Relaxed structures from a DFT study of an O vacancy in amorphous In-Ga-Zn oxide (In:Ga:Zn = 1:1:2)

They can include metastable forms and reference structures, such as a clean host or a free molecule. Learned potentials proposed many of the starting structures, and made any amorphous part.

A periodic cell (Ga18In18O89Zn36, charge +2), relaxed in r2SCAN:
161
Lattice="12.7859 0 0 0 12.7859 0 0 0 12.7859" pbc="T T T"
O 10.964 7.495 0.046
Zn 1.687 1.328 0.069
O 12.305 4.576 0.071
Ga 12.588 8.383 0.173
Zn 11.074 11.464 0.194
O 2.79 9.65 0.379
In 4.845 10.143 0.439
O 12.598 10.236 0.379
In 11.491 2.233 0.455
O 2.943 5.726 0.538
Zn 8.507 3.163 0.62
O 4.959 12.249 0.619
O 6.908 9.642 0.671
O 9.692 10.206 0.708
Zn 7.263 7.639 0.824
In 10.466 5.537 0.964
O 7.986 12.608 0.98
O 6.682 2.654 1.072
Ga 1.421 10.749 1.067
In 1.025 5.522 1.242
O 1.867 12.513 1.194
O 11.222 0.298 1.252
Ga 8.138 10.855 1.402
Zn 6.419 0.73 1.63
O 10.181 3.411 1.588
O 0.619 7.543 1.578
Zn 10.055 8.571 1.634
O 0.596 2.28 1.667
O 8.925 6.992 1.716
In 4.516 6.374 1.769
O 11.826 5.402 2.588
O 6.28 7.267 2.602
Zn 4.274 11.967 2.565
O 4.821 4.554 2.672
O 4.695 9.963 2.66
O 1.112 10.265 2.899
Ga 11.004 0.337 3.03
In 1.589 0.825 2.991
Zn 6.431 3.539 3.019
Zn 12.733 3.579 3.029
O 1.693 4.591 3.046
O 11.164 8.682 3.219
O 8.005 10.293 3.201
O 3.259 2.065 3.29
Zn 8.018 6.231 3.275
Zn 12.259 7.135 3.253
O 3.17 7.204 3.256
O 5.73 0.202 3.408
O 8.143 4.346 3.41
In 2.858 9.202 3.395
Zn 9.838 3.42 3.52
Ga 3.38 3.85 3.523
O 9.594 1.376 3.619
O 10.877 11.391 3.742
Ga 12.254 10.038 3.777
In 6.396 8.825 3.907
O 12.527 0.849 3.973
O 3.013 12.385 4.011
Zn 2.071 6.09 4.386
Ga 9.238 10.827 4.428
Ga 4.352 1.188 4.638
O 11.582 3.36 4.594
O 5.582 2.686 4.657
O 8.044 7.449 4.815
Zn 6.378 11.892 4.946
O 0.289 6.55 5.013
O 3.178 4.668 5.249
Ga 8.918 1.196 5.287
O 3.129 9.66 5.394
O 8.327 12.245 5.43
Zn 12.063 4.987 5.515
O 12.708 9.682 5.53
O 6.52 10.019 5.562
Ga 12.136 1.416 5.694
Zn 3.179 11.538 5.783
O 5.123 7.436 5.852
O 8.057 2.64 5.998
O 9.746 10.044 6.013
O 4.961 12.593 6.024
O 3.337 1.767 6.148
Zn 9.37 8.099 6.114
Zn 6.988 6.575 6.184
Ga 6.292 3.139 6.263
Zn 4.48 5.647 6.32
O 10.377 1.5 6.446
Ga 3.762 8.473 6.624
O 12.609 12.617 6.613
In 0.292 7.942 6.666
O 0.568 2.325 6.772
O 6.317 4.909 6.781
Zn 9.452 3.486 6.949
O 10.984 7.51 6.915
In 11.681 10.85 6.937
In 2.53 3.457 6.982
O 10.954 4.597 7.1
O 2.304 7.498 7.156
Zn 8.62 11.229 7.203
Ga 6.457 9.295 7.27
O 7.712 7.913 7.503
O 1.002 4.799 7.649
O 2.628 11.974 7.625
Zn 1.171 0.679 7.823
In 4.257 0.725 7.822
O 5.686 2.4 7.897
O 4.771 9.237 7.978
O 3.755 4.99 8.059
In 12.362 3.415 8.284
O 10.223 11.595 8.305
O 0.236 9.911 8.391
O 7.268 10.548 8.352
In 9.976 0.9 8.476
In 11.027 6.199 8.533
O 7.922 0.443 8.598
O 2.77 2.048 8.745
O 9.122 2.901 8.811
O 0.109 7.164 8.821
In 2.116 6.156 8.865
Ga 1.662 11.039 8.949
O 11.746 1.621 9.163
Zn 5.324 4.82 9.175
Zn 7.826 7.256 9.312
In 7.139 2.255 9.365
Ga 6.972 11.951 9.529
Zn 4.486 10.335 9.571
O 5.124 12.258 9.606
O 0.935 12.566 9.629
O 9.423 6.186 9.796
Ga 12.495 8.736 9.773
O 11.53 4.46 9.92
O 6.194 6.371 9.865
O 10.728 9.057 10.118
O 2.671 10.083 10.062
Zn 10.029 10.862 10.17
Ga 3.057 2.785 10.395
Ga 12.35 0.525 10.536
O 1.924 4.301 10.507
O 3.22 7.03 10.528
O 7.246 3.916 10.642
In 9.496 4.027 10.607
O 4.572 3.85 10.853
Zn 5.114 7.558 10.941
O 8.143 11.42 10.895
O 6.58 1.212 11.198
Zn 0.172 4.014 11.187
Zn 9.878 7.69 11.244
O 5.329 9.509 11.198
O 10.998 12.244 11.163
O 7.975 7.929 11.289
O 0.588 8.275 11.305
Zn 2.471 8.7 11.396
Zn 7.355 9.722 11.484
Zn 4.793 0.345 11.621
Zn 3.371 5.324 11.561
Zn 7.194 5.768 11.575
O 3.231 1.518 11.716
O 0.132 1.862 11.705
O 9.556 2.168 11.925
Zn 8.403 0.507 11.992
Zn 5.998 3.023 12.017
O 8.875 4.981 12.427
O 5.745 6.66 12.716

A periodic cell (Ga18In18O89Zn36, charge +2), relaxed in HSE06:
161
Lattice="12.7859 0 0 0 12.7859 0 0 0 12.7859" pbc="T T T"
O 10.951 7.489 0.038
Zn 1.659 1.315 0.078
O 12.407 4.739 0.168
Ga 12.581 8.341 0.164
Zn 11.095 11.394 0.186
In 11.418 2.067 0.441
O 2.796 9.644 0.378
In 4.84 10.146 0.442
O 12.615 10.18 0.412
O 3.08 5.818 0.486
Zn 8.52 3.175 0.605
O 4.945 12.236 0.617
O 6.899 9.647 0.672
O 9.675 10.182 0.697
Zn 7.283 7.65 0.832
In 10.502 5.535 0.974
O 7.966 12.594 0.977
O 6.693 2.654 1.071
Ga 1.427 10.721 1.092
In 1.213 5.583 1.176
O 1.833 12.493 1.207
O 11.205 0.199 1.288
Ga 8.14 10.85 1.396
O 10.236 3.359 1.522
Zn 6.42 0.733 1.638
O 0.539 7.468 1.597
Zn 10.066 8.567 1.643
O 0.541 2.238 1.656
O 8.93 6.997 1.704
In 4.587 6.383 1.791
O 6.295 7.292 2.618
Zn 4.286 11.966 2.58
O 4.804 4.557 2.686
O 4.697 9.968 2.655
O 11.496 5.339 2.83
Zn 12.68 3.627 2.917
O 1.134 10.215 2.917
In 1.582 0.827 2.986
Zn 6.432 3.546 3.024
O 1.665 4.62 2.983
Ga 11.036 0.302 3.065
O 3.15 7.201 3.211
O 11.179 8.674 3.222
O 8.029 10.297 3.2
O 3.221 2.087 3.303
Zn 8.079 6.232 3.28
Zn 12.187 7.065 3.253
O 5.727 0.216 3.413
O 8.166 4.339 3.353
In 2.896 9.194 3.416
Zn 9.891 3.448 3.458
Ga 3.35 3.865 3.521
O 9.64 1.377 3.616
Ga 12.27 10.01 3.793
O 10.892 11.361 3.764
In 6.455 8.852 3.889
O 12.562 0.778 3.993
O 3.021 12.416 4.015
Zn 2.049 6.103 4.361
Ga 9.248 10.836 4.439
Ga 4.333 1.207 4.642
O 11.655 3.261 4.596
O 5.578 2.686 4.658
O 8.043 7.452 4.815
O 0.274 6.526 5.012
Zn 6.379 11.924 4.965
O 3.122 4.67 5.235
Ga 8.934 1.22 5.268
Zn 11.991 4.965 5.435
O 3.138 9.672 5.396
O 8.34 12.266 5.418
O 6.506 10.029 5.544
O 12.695 9.677 5.559
Ga 12.138 1.498 5.661
Zn 3.185 11.552 5.782
O 5.081 7.426 5.853
O 8.064 2.66 5.972
O 9.748 10.053 6.021
O 4.955 12.62 6.033
Zn 9.358 8.112 6.131
O 3.346 1.802 6.163
Zn 6.944 6.607 6.177
Ga 6.3 3.136 6.257
Zn 4.462 5.627 6.286
O 10.37 1.53 6.445
In 0.255 7.918 6.647
Ga 3.749 8.479 6.628
O 12.565 12.669 6.609
O 6.298 4.912 6.736
O 0.572 2.347 6.8
O 10.968 7.469 6.901
In 11.701 10.886 6.941
In 2.521 3.469 7.012
Zn 9.456 3.484 6.96
O 10.982 4.582 7.101
O 2.271 7.53 7.149
Zn 8.636 11.241 7.197
Ga 6.448 9.32 7.258
O 7.687 7.931 7.494
O 2.621 11.995 7.621
Zn 1.164 0.682 7.786
In 4.256 0.751 7.821
O 1.03 4.781 7.764
O 5.716 2.406 7.9
O 3.742 5.016 8.042
O 4.768 9.246 7.968
In 12.367 3.417 8.316
O 7.256 10.583 8.317
O 10.229 11.619 8.297
In 9.973 0.917 8.448
O 0.221 9.963 8.425
In 11.04 6.183 8.527
O 7.935 0.466 8.629
O 2.808 2.067 8.759
O 9.113 2.914 8.814
In 2.125 6.204 8.848
O 0.093 7.189 8.805
Ga 1.658 11.074 8.957
O 11.711 1.637 9.181
Zn 5.301 4.822 9.152
Zn 7.828 7.24 9.291
In 7.142 2.266 9.382
Ga 6.968 11.963 9.514
Zn 4.484 10.332 9.572
O 5.125 12.255 9.593
O 0.947 12.612 9.617
O 9.434 6.174 9.769
Ga 12.491 8.752 9.77
O 6.205 6.341 9.859
O 11.537 4.449 9.96
O 10.732 9.066 10.124
O 2.666 10.115 10.063
Zn 10.033 10.877 10.156
Ga 3.05 2.774 10.422
Ga 12.344 0.529 10.52
O 3.231 7.038 10.498
In 9.511 4.011 10.607
O 1.92 4.258 10.619
O 7.285 3.89 10.689
O 4.588 3.828 10.829
O 8.128 11.412 10.877
Zn 5.148 7.537 10.957
O 6.55 1.208 11.188
Zn 9.876 7.689 11.229
O 7.976 7.936 11.242
O 5.312 9.495 11.209
O 11.05 12.205 11.173
Zn 0.143 4.027 11.279
O 0.59 8.268 11.3
Zn 2.47 8.718 11.377
Zn 3.403 5.318 11.509
Zn 7.341 9.717 11.484
Zn 4.77 0.332 11.621
Zn 7.232 5.759 11.566
O 3.215 1.51 11.738
O 0.085 1.857 11.723
O 9.539 2.121 11.913
Zn 8.345 0.489 11.983
Zn 5.997 3.011 12.021
O 8.942 4.976 12.419
O 5.812 6.646 12.723

A periodic cell (Ga18In18O89Zn36), relaxed in r2SCAN:
161
Lattice="12.7859 0 0 0 12.7859 0 0 0 12.7859" pbc="T T T"
O 12.326 4.466 0.067
O 11.083 7.596 0.089
Ga 12.723 8.457 0.149
O 12.641 10.298 0.34
Zn 11.077 11.498 0.283
O 2.928 5.59 0.441
In 4.862 10.087 0.462
In 11.597 2.279 0.648
O 6.968 9.577 0.615
Zn 7.249 7.583 0.749
O 4.874 12.205 0.702
Zn 8.485 2.659 0.806
In 10.484 5.564 0.821
O 9.726 10.213 0.777
O 7.971 12.569 1.008
O 6.619 2.499 1.088
In 1.003 5.541 1.199
O 2.818 10.091 1.211
O 1.519 12.734 1.237
Ga 1.222 10.942 1.35
O 11.198 0.314 1.382
Ga 8.14 10.805 1.438
O 10.018 3.528 1.504
Zn 6.297 0.571 1.593
In 4.501 6.423 1.583
O 8.934 6.941 1.603
O 0.769 7.627 1.553
Zn 10.085 8.539 1.643
O 0.258 2.489 2.125
O 11.846 5.597 2.412
O 6.242 7.285 2.495
O 4.753 4.604 2.58
Zn 4.169 11.864 2.595
O 4.882 9.968 2.814
Zn 6.289 3.514 2.948
In 1.482 1.039 3.039
O 1.632 4.694 3.027
Zn 7.904 6.243 3.143
O 0.9 10.375 3.107
Ga 10.992 0.386 3.161
O 3.245 2.146 3.223
O 3.221 7.237 3.161
Zn 12.345 7.277 3.169
In 2.843 9.244 3.195
O 7.976 10.299 3.232
Zn 12.546 3.918 3.299
O 11.08 8.7 3.297
O 5.646 0.182 3.398
Ga 3.305 3.938 3.432
O 7.939 4.375 3.377
Zn 9.652 3.567 3.491
O 9.568 1.474 3.631
In 6.317 8.81 3.901
Ga 12.095 10.076 3.944
O 10.767 11.455 3.907
O 2.891 12.47 3.966
O 12.479 0.814 4.199
Zn 2.078 6.194 4.313
Ga 4.318 1.192 4.548
Ga 9.119 10.845 4.533
O 5.593 2.659 4.642
O 11.166 3.902 4.624
O 7.979 7.45 4.707
O 0.306 6.651 4.912
Zn 6.304 11.846 4.893
O 3.136 4.701 5.176
Ga 8.921 1.211 5.302
O 3.045 9.681 5.264
O 8.25 12.294 5.477
Zn 11.473 5.518 5.569
O 6.582 10.027 5.578
O 12.567 9.654 5.682
Zn 3.041 11.555 5.732
O 5.079 7.476 5.757
O 4.864 12.561 5.921
Ga 12.18 1.138 5.958
O 8.086 2.663 6.024
Zn 9.305 8.119 5.993
O 3.313 1.785 6.061
Zn 6.956 6.608 6.11
O 9.646 10.048 6.114
Ga 6.317 3.176 6.216
Zn 4.456 5.675 6.192
O 10.385 1.393 6.495
O 10.899 7.193 6.545
Ga 3.726 8.544 6.515
In 0.246 7.858 6.641
O 6.291 4.95 6.701
O 0.519 2.281 6.858
In 2.482 3.452 6.883
O 12.67 12.485 6.947
Zn 9.471 3.456 6.998
O 2.289 7.551 7.115
In 11.631 10.757 7.132
O 10.864 4.623 7.296
Ga 6.45 9.328 7.283
Zn 8.516 11.32 7.311
O 7.665 7.908 7.434
O 1.028 4.774 7.644
O 2.603 11.928 7.647
In 4.295 0.746 7.692
O 5.728 2.513 7.895
O 3.754 4.949 7.912
O 4.723 9.282 7.903
Zn 1.268 0.705 8.033
In 12.328 3.491 8.299
O 10.192 11.531 8.401
O 7.238 10.493 8.465
O 7.921 0.34 8.596
In 9.983 0.83 8.553
O 2.779 1.999 8.643
In 10.578 6.351 8.593
O 0.259 9.918 8.556
In 2.131 6.138 8.718
O 12.715 7.132 8.702
O 9.119 2.8 8.868
Zn 5.325 4.777 8.976
Ga 1.701 11.025 9.044
O 11.751 1.606 9.248
Zn 7.949 7.24 9.236
O 5.119 12.456 9.284
In 7.127 2.16 9.389
Zn 4.525 10.486 9.448
Ga 6.908 11.897 9.689
O 6.357 6.18 9.809
Ga 12.558 8.624 9.819
O 1.066 12.564 9.861
O 11.546 4.376 10.024
O 2.788 10.067 10.119
O 10.814 8.984 10.237
Ga 3.19 2.618 10.305
O 3.297 6.739 10.317
Zn 10.113 10.771 10.261
O 1.97 4.014 10.531
Ga 12.359 0.504 10.615
O 4.692 3.704 10.722
In 9.687 3.674 10.738
O 7.492 3.629 10.933
O 8.354 11.446 10.887
Zn 5.222 7.135 11.105
O 8.002 8.037 11.057
O 5.689 10.741 11.062
O 6.666 1.005 11.165
Zn 0.224 3.834 11.21
Zn 2.716 8.468 11.243
O 11.041 12.209 11.231
Zn 9.875 7.609 11.333
O 0.781 8.23 11.303
Zn 3.313 5.125 11.468
Zn 7.397 5.522 11.473
Zn 7.404 9.795 11.452
Zn 4.939 12.745 11.526
O 3.452 1.293 11.556
O 0.198 1.768 11.848
O 9.38 5.524 11.764
Zn 8.506 0.318 11.98
Zn 5.983 2.837 12.021
O 9.665 1.998 12.083
O 4.313 8.303 12.35
Zn 1.883 0.916 12.474
O 6.073 6.202 12.718

A periodic cell (Ga18In18O89Zn36), relaxed in HSE06:
161
Lattice="12.7859 0 0 0 12.7859 0 0 0 12.7859" pbc="T T T"
O 12.35 4.478 0.086
O 11.083 7.594 0.074
Ga 12.721 8.451 0.128
Zn 11.098 11.491 0.289
O 12.659 10.284 0.366
O 2.946 5.613 0.459
In 4.868 10.076 0.501
O 6.969 9.585 0.612
In 11.593 2.265 0.659
Zn 7.244 7.582 0.746
O 4.887 12.177 0.701
Zn 8.494 2.655 0.806
In 10.497 5.564 0.808
O 9.733 10.213 0.778
O 7.97 12.564 1.005
O 6.627 2.491 1.096
In 1.018 5.546 1.198
O 2.84 10.109 1.271
O 1.52 12.715 1.262
O 11.196 0.311 1.392
Ga 8.151 10.806 1.428
Ga 1.227 10.923 1.388
O 10.035 3.526 1.488
O 0.763 7.611 1.521
Zn 6.298 0.561 1.597
In 4.51 6.388 1.626
O 8.937 6.941 1.587
Zn 10.094 8.535 1.637
O 0.247 2.469 2.132
O 11.836 5.604 2.405
O 6.236 7.29 2.494
O 4.743 4.587 2.616
Zn 4.16 11.862 2.597
O 4.902 9.961 2.824
In 1.478 1.034 3.044
Zn 6.29 3.502 2.962
O 1.631 4.693 3.018
Zn 7.915 6.247 3.132
O 0.906 10.343 3.133
Ga 11.008 0.389 3.17
O 3.225 2.143 3.245
O 3.208 7.237 3.158
Zn 12.354 7.278 3.15
In 2.872 9.239 3.225
O 8 10.305 3.224
Zn 12.536 3.925 3.274
O 7.943 4.377 3.347
O 11.093 8.701 3.288
O 5.631 0.178 3.396
Zn 9.65 3.562 3.477
Ga 3.287 3.928 3.454
O 9.582 1.468 3.637
In 6.364 8.833 3.87
O 10.78 11.457 3.909
Ga 12.093 10.069 3.956
O 2.884 12.476 3.971
O 12.487 0.822 4.211
Zn 2.072 6.186 4.313
Ga 9.129 10.864 4.528
Ga 4.311 1.191 4.556
O 11.16 3.906 4.608
O 5.603 2.635 4.651
O 7.974 7.464 4.689
O 0.302 6.654 4.909
Zn 6.3 11.86 4.902
O 3.109 4.693 5.19
Ga 8.936 1.216 5.305
O 3.051 9.685 5.273
O 8.255 12.304 5.468
Zn 11.46 5.512 5.555
O 6.574 10.027 5.559
O 12.543 9.646 5.699
Zn 3.036 11.562 5.739
O 5.053 7.46 5.766
O 4.857 12.578 5.922
Ga 12.189 1.151 5.968
O 8.102 2.666 6.017
Zn 9.294 8.134 5.985
O 3.321 1.807 6.077
Zn 6.93 6.636 6.093
O 9.651 10.057 6.099
Ga 6.333 3.172 6.213
Zn 4.466 5.645 6.185
O 10.393 1.389 6.499
O 10.88 7.18 6.518
Ga 3.726 8.541 6.516
O 6.3 4.949 6.633
In 0.226 7.851 6.625
O 0.514 2.296 6.878
In 2.488 3.455 6.915
O 12.689 12.491 6.931
Zn 9.468 3.458 7.024
O 2.269 7.571 7.113
In 11.651 10.78 7.137
O 10.876 4.619 7.303
Ga 6.448 9.338 7.263
Zn 8.537 11.318 7.301
O 7.653 7.914 7.424
O 2.602 11.941 7.65
In 4.303 0.767 7.686
O 1.051 4.753 7.716
O 5.755 2.528 7.901
O 3.762 4.955 7.916
O 4.729 9.286 7.889
Zn 1.281 0.719 8.034
In 12.321 3.495 8.316
O 7.243 10.503 8.43
O 10.207 11.549 8.383
In 9.982 0.839 8.548
O 7.939 0.344 8.618
In 10.563 6.365 8.556
O 0.245 9.947 8.569
O 2.802 2.004 8.656
In 2.153 6.165 8.691
O 12.692 7.154 8.668
O 9.113 2.798 8.879
Zn 5.295 4.749 9.03
Ga 1.691 11.046 9.04
O 11.742 1.597 9.244
Zn 7.917 7.241 9.23
O 5.139 12.479 9.243
In 7.131 2.145 9.396
Zn 4.521 10.521 9.415
Ga 6.91 11.881 9.675
O 6.34 6.173 9.815
Ga 12.539 8.631 9.8
O 1.06 12.581 9.857
O 11.539 4.33 10.047
O 2.792 10.092 10.089
O 10.802 8.983 10.221
Zn 10.121 10.781 10.246
Ga 3.189 2.584 10.335
O 3.267 6.724 10.321
Ga 12.351 0.503 10.612
O 1.971 3.951 10.607
O 4.681 3.684 10.742
In 9.672 3.672 10.744
O 7.483 3.63 10.921
O 8.364 11.443 10.875
O 5.724 10.782 11.003
Zn 5.212 7.144 11.107
O 7.99 8.035 11.052
O 6.656 1.017 11.169
Zn 0.209 3.806 11.232
Zn 2.707 8.491 11.198
O 11.067 12.185 11.235
Zn 9.865 7.611 11.324
O 0.769 8.255 11.278
Zn 7.399 9.801 11.448
Zn 3.281 5.114 11.482
Zn 7.383 5.523 11.476
Zn 4.948 12.726 11.525
O 3.442 1.25 11.567
O 9.371 5.505 11.776
O 0.176 1.743 11.869
Zn 8.484 0.311 11.972
Zn 5.993 2.825 12.025
O 9.653 1.996 12.076
O 4.319 8.384 12.274
Zn 1.866 0.895 12.489
O 6.05 6.217 12.722

A periodic cell (Ga18In18O89Zn36), relaxed in r2SCAN:
161
Lattice="12.7859 0 0 0 12.7859 0 0 0 12.7859" pbc="T T T"
O 5.913 6.332 0.049
O 11.079 7.552 0.003
Ga 12.695 8.463 0.147
In 4.896 10.233 0.215
Zn 11.067 11.453 0.258
O 12.687 10.309 0.43
O 4.844 12.318 0.453
In 11.368 2.195 0.552
Zn 8.405 3.087 0.6
Zn 7.367 7.604 0.708
O 6.883 9.619 0.718
O 9.672 10.188 0.748
In 10.409 5.477 0.824
O 6.569 2.59 1.01
In 1.435 5.709 1.065
O 7.902 12.543 1.067
O 1.714 12.692 1.34
O 11.184 0.247 1.38
Zn 6.251 0.646 1.519
O 0.959 7.76 1.464
O 3.076 10.358 1.495
Ga 8.114 10.801 1.524
Ga 1.284 10.889 1.455
O 10.004 3.467 1.642
Zn 10.106 8.532 1.613
O 9.024 6.902 1.65
O 0.311 2.487 1.831
In 4.714 6.535 1.784
O 12.208 5.591 1.913
Zn 3.801 12.146 2.245
O 4.743 4.597 2.474
O 6.474 7.279 2.586
Zn 6.315 3.496 2.877
Zn 12.636 3.955 2.984
O 1.772 4.767 2.962
Zn 12.524 7.204 2.995
In 1.388 1.124 3.058
O 3.277 7.287 3.121
O 5.389 0.14 3.187
Ga 10.911 0.311 3.153
O 3.187 2.164 3.221
Zn 8.061 6.186 3.219
O 11.215 8.589 3.182
O 0.967 10.305 3.177
O 8.061 10.214 3.288
In 3.031 9.338 3.383
O 5.047 10 3.414
Ga 3.381 3.932 3.475
O 7.928 4.336 3.469
Zn 9.638 3.476 3.553
O 9.552 1.422 3.697
Ga 12.11 9.997 3.925
O 10.776 11.379 3.921
O 2.755 12.511 3.991
O 12.379 0.928 4.128
In 6.511 8.671 4.1
O 11.291 4.109 4.324
Zn 2.183 6.184 4.342
Ga 4.286 1.131 4.495
O 5.577 2.618 4.535
Ga 9.096 10.831 4.644
Zn 5.83 11.429 4.569
O 0.4 6.714 4.823
O 8.158 7.335 4.85
O 3.262 4.733 5.208
Ga 8.957 1.167 5.382
Zn 11.579 5.554 5.468
O 2.912 9.618 5.464
O 8.331 12.273 5.572
O 12.55 9.615 5.67
O 6.823 9.989 5.707
Zn 2.931 11.564 5.699
O 5.191 7.448 5.816
O 4.835 12.468 5.823
Ga 12.182 1.094 5.925
O 8.103 2.627 6.045
O 3.37 1.761 6.052
Ga 6.31 3.089 6.13
Zn 9.419 8.096 6.144
Zn 7.106 6.497 6.233
O 9.72 10.007 6.187
Zn 4.566 5.647 6.366
O 10.439 1.433 6.557
O 6.361 4.851 6.644
O 11.059 7.175 6.613
In 0.444 7.907 6.59
Ga 3.832 8.505 6.587
O 0.607 2.215 6.76
O 12.774 12.419 6.803
In 2.604 3.438 6.897
Zn 9.386 3.485 7.09
O 10.893 4.543 7.104
In 11.627 10.77 7.098
O 2.425 7.439 7.155
Zn 8.506 11.39 7.338
Ga 6.604 9.263 7.377
O 1.083 4.772 7.503
In 4.354 0.661 7.646
O 7.784 7.799 7.591
O 2.671 11.931 7.631
O 5.764 2.279 7.731
Zn 1.337 0.7 7.945
O 4.851 9.238 7.943
In 12.401 3.414 8.127
O 3.856 4.901 8.076
O 10.24 11.625 8.385
In 11.015 6.174 8.498
O 0.322 9.93 8.464
In 9.981 0.905 8.634
O 2.836 2.022 8.64
O 7.374 10.439 8.561
O 7.946 0.317 8.691
O 0.103 7.183 8.704
In 2.136 6.033 8.781
O 9.11 2.881 8.974
Ga 1.743 11.037 8.998
O 11.791 1.647 9.24
In 7.096 2.142 9.325
Zn 5.245 4.772 9.42
O 5.128 12.409 9.361
Zn 7.814 7.255 9.464
Zn 4.577 10.408 9.462
O 11.65 4.501 9.714
Ga 12.549 8.711 9.743
O 1.072 12.575 9.736
Ga 6.927 11.818 9.76
O 9.479 6.214 9.853
O 6.125 6.458 9.976
O 10.77 9.027 10.022
O 2.811 10.093 10.104
Zn 10.102 10.851 10.207
Ga 3.001 2.706 10.326
O 6.769 3.865 10.421
O 1.743 4.105 10.363
O 3.094 6.702 10.506
Ga 12.415 0.493 10.568
In 9.82 3.919 10.733
O 5.809 10.527 10.994
O 8.376 11.498 10.979
O 4.266 3.883 11.11
O 6.566 1.147 11.185
Zn 0.1 3.846 11.183
Zn 9.949 7.703 11.225
Zn 2.592 8.522 11.216
O 11.159 12.145 11.214
Zn 4.98 7.243 11.264
O 0.681 8.371 11.269
Zn 4.795 0.2 11.373
O 8.046 7.983 11.423
O 3.222 1.355 11.541
Zn 7.138 5.519 11.503
Zn 7.576 9.813 11.596
Zn 2.838 5.169 11.742
O 0.139 1.758 11.828
O 9.481 2.026 11.982
Zn 5.797 2.938 11.996
Zn 8.358 0.422 12.065
O 11.425 4.122 12.285
O 8.726 4.829 12.31
O 4.075 8.412 12.474
Zn 1.742 1.077 12.659

A periodic cell (Ga18In18O89Zn36), relaxed in HSE06:
161
Lattice="12.7859 0 0 0 12.7859 0 0 0 12.7859" pbc="T T T"
O 5.893 6.343 0.07
Ga 12.702 8.455 0.134
In 4.899 10.242 0.21
Zn 11.094 11.444 0.274
O 12.709 10.293 0.45
O 4.836 12.308 0.456
In 11.367 2.187 0.565
Zn 8.408 3.085 0.595
Zn 7.367 7.613 0.702
O 6.881 9.633 0.715
In 10.407 5.468 0.815
O 9.683 10.188 0.761
O 6.57 2.58 1.004
In 1.423 5.702 1.06
O 7.897 12.535 1.064
O 1.705 12.674 1.348
O 11.178 0.249 1.391
O 0.955 7.74 1.447
Zn 6.248 0.634 1.52
O 3.092 10.35 1.518
Ga 8.126 10.8 1.52
Ga 1.3 10.867 1.48
O 10.008 3.465 1.633
O 9.03 6.896 1.635
Zn 10.123 8.523 1.609
In 4.747 6.51 1.834
O 0.287 2.474 1.858
O 12.198 5.59 1.898
Zn 3.798 12.148 2.253
O 4.731 4.583 2.492
O 6.486 7.297 2.595
Zn 6.31 3.482 2.883
Zn 12.617 3.964 2.981
O 1.763 4.774 2.954
Zn 12.526 7.199 2.984
In 1.387 1.12 3.051
O 3.289 7.288 3.112
O 5.378 0.145 3.189
Ga 10.935 0.313 3.165
O 3.169 2.167 3.233
Zn 8.072 6.196 3.22
O 11.23 8.592 3.18
O 0.985 10.274 3.193
O 8.087 10.228 3.29
O 7.925 4.343 3.43
In 3.07 9.329 3.392
O 5.07 9.995 3.423
Zn 9.627 3.47 3.54
Ga 3.357 3.93 3.479
O 9.574 1.415 3.708
Ga 12.126 9.987 3.936
O 10.803 11.379 3.926
O 2.746 12.523 3.992
O 12.397 0.926 4.144
In 6.561 8.705 4.083
O 11.269 4.123 4.317
Zn 2.177 6.186 4.331
Ga 4.277 1.136 4.497
O 5.585 2.602 4.541
Ga 9.125 10.847 4.642
Zn 5.818 11.437 4.577
O 0.393 6.712 4.825
O 8.154 7.346 4.852
O 3.239 4.727 5.208
Ga 8.971 1.174 5.387
Zn 11.566 5.547 5.476
O 2.944 9.626 5.455
O 8.359 12.279 5.574
O 12.544 9.607 5.687
O 6.822 9.995 5.708
Zn 2.925 11.57 5.699
O 5.17 7.436 5.829
O 4.823 12.482 5.821
Ga 12.19 1.103 5.935
O 8.124 2.642 6.029
O 3.372 1.779 6.058
Ga 6.329 3.085 6.124
Zn 7.067 6.533 6.231
Zn 9.409 8.102 6.16
O 9.732 10.012 6.184
Zn 4.565 5.623 6.35
O 10.446 1.438 6.564
O 6.364 4.85 6.599
O 11.041 7.159 6.622
In 0.417 7.89 6.585
Ga 3.828 8.504 6.592
O 0.599 2.222 6.787
O 12.767 12.424 6.805
In 2.607 3.441 6.913
Zn 9.389 3.485 7.114
O 10.907 4.535 7.123
In 11.634 10.779 7.1
O 2.4 7.463 7.154
Zn 8.519 11.386 7.335
Ga 6.596 9.279 7.376
O 1.095 4.761 7.534
In 4.361 0.677 7.634
O 7.764 7.813 7.594
O 2.664 11.945 7.629
O 5.792 2.273 7.723
Zn 1.35 0.71 7.945
O 4.849 9.238 7.942
O 3.856 4.904 8.072
In 12.406 3.42 8.15
O 10.249 11.639 8.376
In 11.017 6.165 8.506
O 0.303 9.953 8.477
O 7.363 10.46 8.549
In 9.982 0.912 8.624
O 2.859 2.024 8.638
O 7.963 0.334 8.698
O 0.085 7.193 8.69
In 2.149 6.051 8.756
O 9.103 2.883 8.989
Ga 1.728 11.056 8.989
O 11.767 1.659 9.263
In 7.096 2.142 9.328
O 5.139 12.421 9.324
Zn 5.226 4.768 9.443
Zn 4.574 10.437 9.443
Zn 7.808 7.247 9.463
O 11.637 4.498 9.725
Ga 12.536 8.717 9.735
O 1.06 12.591 9.73
O 9.484 6.236 9.838
Ga 6.933 11.839 9.75
O 6.127 6.441 9.995
O 10.767 9.035 10.025
O 2.807 10.113 10.072
Zn 10.11 10.863 10.2
Ga 2.998 2.686 10.33
O 6.752 3.843 10.434
O 1.731 4.061 10.373
O 3.078 6.694 10.488
Ga 12.403 0.493 10.571
In 9.83 3.891 10.748
O 5.802 10.584 10.989
O 8.378 11.498 10.966
O 4.254 3.865 11.109
O 6.563 1.127 11.166
Zn 0.091 3.812 11.192
Zn 9.939 7.715 11.221
Zn 2.586 8.537 11.17
O 11.178 12.125 11.225
Zn 4.972 7.237 11.272
O 0.675 8.384 11.254
Zn 4.801 0.169 11.362
O 8.035 7.999 11.419
O 3.228 1.331 11.532
Zn 7.123 5.504 11.517
Zn 7.552 9.828 11.585
Zn 2.816 5.154 11.72
O 0.134 1.732 11.849
O 9.481 2.017 11.985
Zn 5.785 2.91 11.994
Zn 8.353 0.413 12.063
O 11.416 4.103 12.29
O 8.734 4.825 12.291
O 4.076 8.468 12.408
Zn 1.75 1.029 12.641
O 11.084 7.551 12.78
